Relaxed structures: In0.625Al0.3125Ga0.0625As/Al0.5625Ga0.4375Sb on GaSb(001)

Each layer is strained to the substrate's lattice, and an alloy is one quasirandom cell.

Bulk In0.625Al0.3125Ga0.0625As, strained in its (001) plane (In0.625Al0.3125Ga0.0625As), relaxed in r2SCAN+rVV10:
{"group": "Pm", "cell": {"a": 8.639, "b": 8.639, "c": 11.441, "beta": 90.0}, "sites": [["Al", "1a", 0.2537, 0, 0.8186], ["Al", "1a", 0.7464, 0, 0.3076], ["Al", "1b", 0.746, 0.5, 0.8161], ["Al", "2c", 0.5038, 0.246, 0.0574], ["As", "1a", 0.4994, 0, 0.7026], ["As", "1a", 0.5133, 0, 0.1774], ["As", "1a", 0.9882, 0, 0.193], ["As", "1a", 0.9999, 0, 0.7075], ["As", "1b", 0.0007, 0.5, 0.1826], ["As", "1b", 0.5005, 0.5, 0.1672], ["As", "1b", 0.5128, 0.5, 0.6929], ["As", "1b", 0.987, 0.5, 0.698], ["As", "2c", 0.2506, 0.2501, 0.4399], ["As", "2c", 0.2614, 0.2373, 0.9398], ["As", "2c", 0.7384, 0.2504, 0.9306], ["As", "2c", 0.7487, 0.2373, 0.4294], ["Ga", "1a", 0.7458, 0, 0.8176], ["In", "1a", 0.2551, 0, 0.3082], ["In", "1b", 0.2534, 0.5, 0.8172], ["In", "1b", 0.2554, 0.5, 0.3077], ["In", "1b", 0.7456, 0.5, 0.3071], ["In", "2c", 0.5042, 0.2457, 0.5666], ["In", "2c", 0.9951, 0.2458, 0.5678], ["In", "2c", 0.9961, 0.2456, 0.0578]]}

A superlattice of the two layers (21 Al, 24 As, 12 Ga, 15 In and 24 Sb atoms), relaxed in r2SCAN:
96
Lattice="8.6394 0 0 0 8.6394 0 0 0 35.6894" pbc="T T T"
In 4.348 8.62 0.647
In 8.612 8.619 0.639
Al 4.341 4.343 0.671
Al 8.618 4.343 0.669
As 2.16 4.324 1.944
As 6.481 4.423 2.033
As 2.158 0.006 2.099
As 6.482 8.545 2.19
In 2.16 2.197 3.544
In 6.481 2.194 3.545
In 2.16 6.451 3.537
Al 6.481 6.456 3.514
As 4.438 6.47 4.923
As 8.522 6.469 4.924
As 0 2.166 5.054
As 4.321 2.165 5.053
In 4.361 4.359 6.5
In 8.599 4.359 6.501
In 4.361 8.595 6.514
In 8.599 8.595 6.515
As 2.16 4.433 7.946
As 2.16 8.528 8.002
As 6.48 0.002 8.117
As 6.48 4.316 8.064
In 2.16 2.19 9.372
Al 6.48 2.192 9.391
Al 2.16 6.449 9.355
Ga 6.48 6.447 9.378
As 0.005 6.384 10.669
As 4.315 6.384 10.668
As 4.43 2.256 10.779
As 8.529 2.255 10.78
Al 4.355 4.356 12.115
Al 8.604 4.356 12.115
In 4.359 8.603 12.135
In 8.598 8.602 12.138
As 2.16 4.331 13.364
As 6.48 4.445 13.49
As 2.16 0.006 13.565
As 6.476 8.531 13.693
In 2.163 2.222 14.975
In 6.477 2.218 14.982
In 2.164 6.433 14.982
Al 6.477 6.437 15.009
As 4.417 6.45 16.425
As 8.541 6.456 16.42
As 0 2.18 16.504
As 4.32 2.187 16.507
Al 4.34 8.619 17.734
Al 8.62 8.619 17.737
Ga 4.341 4.339 17.811
Al 8.621 4.338 17.766
Sb 6.479 0 19.311
Sb 2.156 4.344 19.291
Sb 6.486 4.319 19.339
Sb 2.161 8.613 19.264
Al 2.161 2.155 20.804
Ga 6.478 2.156 20.848
Ga 2.162 6.48 20.835
Ga 6.478 6.482 20.847
Sb 0.001 2.163 22.369
Sb 4.318 2.162 22.37
Sb 0.003 6.477 22.369
Sb 4.317 6.477 22.37
Ga 4.321 4.322 23.903
Ga 8.638 4.322 23.902
Al 4.322 8.638 23.913
Al 8.637 8.638 23.916
Sb 2.16 4.319 25.44
Sb 6.479 4.322 25.446
Sb 2.163 -0.001 25.455
Sb 6.477 8.627 25.463
Al 2.162 2.16 26.997
Al 6.477 2.157 27
Al 2.16 6.477 26.995
Ga 6.474 6.47 26.998
Sb 0.001 2.147 28.544
Sb 4.325 6.481 28.547
Sb 8.63 6.489 28.538
Sb 4.319 2.156 28.552
Al 0 4.32 30.065
Ga 4.321 4.32 30.071
Al 4.321 8.638 30.12
Al 8.638 8.637 30.118
Sb 2.167 4.314 31.601
Sb 6.473 4.317 31.596
Sb 2.16 0 31.679
Sb 6.479 0.004 31.678
Al 2.163 2.191 33.209
Ga 6.474 2.197 33.175
Ga 2.164 6.443 33.162
Ga 6.474 6.445 33.161
Sb 4.345 2.254 34.731
Sb 8.613 2.257 34.723
Sb 4.32 6.389 34.682
Sb 8.638 6.386 34.674
